Relaxed surfaces of RbBa3Si4 (Pmmn)

Miller indices refer to the conventional cell with roughly a = 5.1 Å, b = 4.0 Å, c = 24.5 Å. A slab's termination, or an adsorbate's site, needn't be the most stable one. Unless it was free, the lattice is the bulk crystal's, which may come from another functional.

A (001) slab with BaRb beyond the crystal's formula (10 Ba, 4 Rb and 12 Si atoms), relaxed in r2SCAN+rVV10:
26
Lattice="4.0459 0 0 0 5.1217 0 0 0 55.1247" pbc="T T F"
Rb 1.011 3.841 7.224
Ba 3.034 1.28 10.593
Si 1.011 3.841 11.616
Si 3.034 3.841 13.013
Ba 1.011 1.28 13.978
Ba 3.034 3.841 16.599
Si 1.011 1.28 17.571
Si 3.034 1.28 18.967
Ba 1.011 3.841 19.946
Ba 3.034 1.28 22.649
Si 1.011 3.841 23.554
Si 3.034 3.841 24.905
Rb 1.011 1.28 26.338
Rb 3.034 3.841 28.787
Si 1.011 1.28 30.22
Si 3.034 1.28 31.57
Ba 1.011 3.841 32.476
Ba 3.034 1.28 35.179
Si 1.011 3.841 36.158
Si 3.034 3.841 37.554
Ba 1.011 1.28 38.525
Ba 3.034 3.841 41.147
Si 1.011 1.28 42.111
Si 3.034 1.28 43.509
Ba 1.011 3.841 44.532
Rb 3.034 1.28 47.901

A (001) slab with Rb2 beyond the crystal's formula (12 Ba, 6 Rb and 16 Si atoms), relaxed in r2SCAN+rVV10:
34
Lattice="5.1217 0 0 0 8.0919 0 0 0 42.9001" pbc="T T F"
Rb 1.28 7.078 7.452
Rb 3.841 1.077 10.397
Rb 3.841 4.993 10.398
Si 1.28 7.081 11.807
Si 1.28 3.035 11.865
Si 1.28 1.005 13.181
Si 1.28 5.065 13.181
Ba 3.841 3.035 14.129
Ba 3.841 7.081 14.082
Ba 1.28 1.006 16.789
Ba 1.28 5.064 16.789
Si 3.841 3.035 17.773
Si 3.841 7.081 17.772
Si 3.841 1.012 19.167
Si 3.841 5.057 19.167
Ba 1.28 3.034 20.14
Ba 1.28 7.081 20.141
Ba 3.841 1.012 22.76
Ba 3.841 5.057 22.759
Si 1.28 3.034 23.733
Si 1.28 7.081 23.733
Si 1.28 1.011 25.127
Si 1.28 5.057 25.128
Ba 3.841 3.04 26.111
Ba 3.841 7.074 26.111
Ba 1.28 1.011 28.771
Ba 1.28 5.057 28.818
Si 3.841 3.041 29.719
Si 3.841 7.072 29.719
Si 3.841 1.011 31.035
Si 3.841 5.057 31.093
Rb 1.28 2.969 32.503
Rb 1.28 7.144 32.502
Rb 3.841 5.06 35.448

A (001) slab with Rb2 beyond the crystal's formula (6 Ba, 4 Rb and 8 Si atoms), relaxed in r2SCAN+rVV10:
18
Lattice="4.0459 0 0 0 5.1217 0 0 0 42.9001" pbc="T T F"
Rb 1.011 1.28 7.311
Rb 3.034 3.841 10.468
Si 1.011 1.28 11.836
Si 3.034 1.28 13.185
Ba 1.011 3.841 14.109
Ba 3.034 1.28 16.794
Si 1.011 3.841 17.773
Si 3.034 3.841 19.17
Ba 1.011 1.28 20.139
Ba 3.034 3.841 22.761
Si 1.011 1.28 23.73
Si 3.034 1.28 25.127
Ba 1.011 3.841 26.106
Ba 3.034 1.28 28.791
Si 1.011 3.841 29.715
Si 3.034 3.841 31.064
Rb 1.011 1.28 32.432
Rb 3.034 3.841 35.589

A (001) slab (6 Ba, 2 Rb and 8 Si atoms), relaxed in r2SCAN+rVV10:
16
Lattice="4.0459 0 0 0 5.1217 0 0 0 37.9934" pbc="T T F"
Rb 3.034 3.841 7.918
Si 1.011 1.28 9.393
Si 3.034 1.28 10.737
Ba 1.011 3.841 11.641
Ba 3.034 1.28 14.342
Si 1.011 3.841 15.319
Si 3.034 3.841 16.716
Ba 1.011 1.28 17.686
Ba 3.034 3.841 20.307
Si 1.011 1.28 21.277
Si 3.034 1.28 22.674
Ba 1.011 3.841 23.652
Ba 3.034 1.28 26.352
Si 1.011 3.841 27.256
Si 3.034 3.841 28.6
Rb 1.011 1.28 30.075

A (001) slab (18 Ba, 6 Rb and 24 Si atoms), relaxed in r2SCAN+rVV10:
48
Lattice="4.0459 0 0 0 10.2434 0 0 0 49.7468" pbc="T T F"
Rb 3.034 1.281 7.513
Ba 3.034 6.403 7.869
Si 1.011 3.969 8.939
Si 1.011 8.836 8.939
Si 3.034 3.903 10.303
Si 3.034 8.902 10.303
Ba 1.011 1.281 11.128
Ba 1.011 6.402 11.354
Ba 3.034 3.841 13.902
Ba 3.034 8.964 13.902
Si 1.011 1.281 14.843
Si 1.011 6.402 14.913
Si 3.034 1.281 16.244
Si 3.034 6.402 16.306
Ba 1.011 3.832 17.252
Ba 1.011 8.972 17.252
Ba 3.034 1.281 19.951
Ba 3.034 6.402 19.96
Si 1.011 3.836 20.864
Si 1.011 8.969 20.863
Si 3.034 3.838 22.215
Si 3.034 8.966 22.213
Rb 1.011 1.28 23.648
Rb 1.011 6.403 23.647
Rb 3.034 3.841 26.1
Rb 3.034 8.964 26.099
Si 1.011 1.277 27.534
Si 1.011 6.405 27.532
Si 3.034 1.274 28.884
Si 3.034 6.408 28.883
Ba 1.011 3.841 29.787
Ba 1.011 8.963 29.796
Ba 3.034 1.271 32.495
Ba 3.034 6.411 32.495
Si 1.011 3.841 33.441
Si 1.011 8.963 33.503
Si 3.034 3.841 34.834
Si 3.034 8.963 34.904
Ba 1.011 1.279 35.845
Ba 1.011 6.403 35.845
Ba 3.034 3.841 38.393
Ba 3.034 8.963 38.619
Si 1.011 1.341 39.444
Si 1.011 6.341 39.444
Si 3.034 1.408 40.807
Si 3.034 6.275 40.808
Ba 1.011 3.841 41.878
Rb 1.011 8.963 42.234
